Relaxed surfaces of Ni3Mn2Sn2 (P-4m2)

Miller indices refer to the conventional cell with roughly a = 4.2 Å, c = 6.0 Å. A slab's termination, or an adsorbate's site, needn't be the most stable one. Unless it was free, the lattice is the bulk crystal's, which may come from another functional.

A (111) slab (6 Mn, 9 Ni and 6 Sn atoms, net moment 25.5 μB), relaxed in RPBE with the first 10 atoms held:
21
Lattice="6.0244 0 0 3.0122 6.789 0 0 0 21.6959" pbc="T T F"
Ni 6.024 1.39 9.157
Mn 7.53 6.163 9.839
Sn 4.518 6.228 9.872
Ni 3.012 4.116 10.507
Ni 6.024 4.116 10.507
Sn 4.518 2.004 11.142
Mn 1.506 2.069 11.174
Ni 3.012 0.053 11.856
Mn 4.518 4.826 12.539
Sn 7.53 4.891 12.571
Sn 4.413 0.698 7.144
Mn 1.523 0.592 7.224
Ni 6.045 5.416 7.943
Ni 2.979 5.481 7.94
Sn 1.577 3.311 8.341
Mn 4.509 3.383 8.451
Ni 6.016 2.781 13.099
Ni 3.051 2.803 13.163
Mn 4.614 0.746 13.799
Sn 1.509 0.795 13.934
Ni 3.149 5.488 14.397

A (111) slab (6 Mn, 9 Ni and 6 Sn atoms, net moment 25.4 μB), relaxed in RPBE with the first 11 atoms held:
21
Lattice="6.0244 0 0 3.0122 6.789 0 0 0 21.6959" pbc="T T F"
Sn 4.413 0.698 5.894
Mn 1.523 0.592 5.974
Ni 6.045 5.416 6.693
Ni 2.979 5.481 6.69
Sn 1.577 3.311 7.091
Mn 4.509 3.383 7.201
Ni 6.024 1.39 7.907
Sn 4.518 6.228 8.622
Mn 7.53 6.163 8.589
Ni 3.012 4.116 9.257
Ni 6.024 4.116 9.257
Sn 4.465 2 9.809
Mn 1.49 2.076 9.928
Ni 2.992 0.07 10.666
Mn 4.507 4.884 11.261
Sn 7.502 4.839 11.36
Ni 5.926 2.781 11.807
Ni 3.091 2.801 11.89
Mn 4.609 0.73 12.531
Sn 1.475 0.847 12.686
Ni 3.154 5.506 13.139

A (111) slab (6 Mn, 9 Ni and 6 Sn atoms, net moment 25.5 μB), relaxed in RPBE with the first 10 atoms held:
21
Lattice="6.0244 0 0 3.0122 6.789 0 0 0 21.6959" pbc="T T F"
Ni 3.149 5.488 6.049
Sn 1.509 0.795 6.512
Mn 4.614 0.746 6.647
Ni 3.051 2.803 7.283
Ni 6.016 2.781 7.347
Mn 4.518 4.826 7.907
Sn 7.53 4.891 7.875
Ni 3.012 0.053 8.589
Sn 4.518 2.004 9.304
Mn 1.506 2.069 9.272
Ni 2.978 4.086 9.967
Ni 6.063 4.056 10.023
Sn 4.471 6.214 10.467
Mn 7.504 6.168 10.535
Ni 5.995 1.367 11.367
Mn 4.481 3.353 12.015
Sn 1.574 3.274 12.158
Ni 6.011 5.384 12.419
Ni 2.968 5.465 12.433
Mn 1.521 0.525 13.201
Sn 4.378 0.627 13.302

A (111) slab with H added as an adsorbate (1 H, 6 Mn, 9 Ni and 6 Sn atoms, net moment 25.1 μB), relaxed in RPBE with the first 11 atoms held:
22
Lattice="6.0244 0 0 3.0122 6.789 0 0 0 21.6959" pbc="T T F"
Sn 4.413 0.698 5.894
Mn 1.523 0.592 5.974
Ni 6.045 5.416 6.693
Ni 2.979 5.481 6.69
Sn 1.577 3.311 7.091
Mn 4.509 3.383 7.201
Ni 6.024 1.39 7.907
Sn 4.518 6.228 8.622
Mn 7.53 6.163 8.589
Ni 3.012 4.116 9.257
Ni 6.024 4.116 9.257
Sn 4.452 1.988 9.787
Mn 1.48 2.087 9.959
Ni 2.989 0.073 10.666
Sn 7.492 4.813 11.345
Mn 4.506 4.922 11.258
Ni 5.847 2.792 11.842
Ni 3.14 2.806 11.931
Mn 4.602 0.672 12.529
Sn 1.449 0.865 12.648
H 4.489 3.549 12.66
Ni 3.141 5.508 13.12

A (111) slab with H added as an adsorbate (1 H, 6 Mn, 9 Ni and 6 Sn atoms, net moment 25 μB), relaxed in RPBE with the first 10 atoms held:
22
Lattice="6.0244 0 0 3.0122 6.789 0 0 0 21.6959" pbc="T T F"
Ni 3.149 5.488 6.049
Sn 1.509 0.795 6.512
Mn 4.614 0.746 6.647
Ni 3.051 2.803 7.283
Ni 6.016 2.781 7.347
Mn 4.518 4.826 7.907
Sn 7.53 4.891 7.875
Ni 3.012 0.053 8.589
Sn 4.518 2.004 9.304
Mn 1.506 2.069 9.272
Ni 2.986 4.09 9.963
Ni 6.016 4.073 10.011
Sn 4.429 6.25 10.412
Mn 7.474 6.125 10.603
Ni 5.978 1.368 11.359
Mn 4.433 3.28 12.035
Sn 1.513 3.362 12.119
Ni 5.819 5.39 12.451
Ni 3.089 5.464 12.478
Sn 4.355 0.566 13.238
Mn 1.527 0.667 13.186
H 4.447 4.834 13.285

A (111) slab with H added as an adsorbate (1 H, 6 Mn, 9 Ni and 6 Sn atoms, net moment 25.2 μB), relaxed in RPBE with the first 11 atoms held:
22
Lattice="6.0244 0 0 3.0122 6.789 0 0 0 21.6959" pbc="T T F"
Sn 4.413 0.698 5.894
Mn 1.523 0.592 5.974
Ni 6.045 5.416 6.693
Ni 2.979 5.481 6.69
Sn 1.577 3.311 7.091
Mn 4.509 3.383 7.201
Ni 6.024 1.39 7.907
Sn 4.518 6.228 8.622
Mn 7.53 6.163 8.589
Ni 3.012 4.116 9.257
Ni 6.024 4.116 9.257
Sn 4.439 1.989 9.772
Mn 1.486 2.091 9.951
Ni 2.993 0.062 10.654
Mn 4.492 4.928 11.252
Sn 7.488 4.82 11.362
Ni 5.853 2.791 11.809
Ni 3.141 2.833 11.938
Mn 4.592 0.714 12.529
Sn 1.451 0.857 12.626
H 4.513 2.696 12.881
Ni 3.118 5.539 13.131
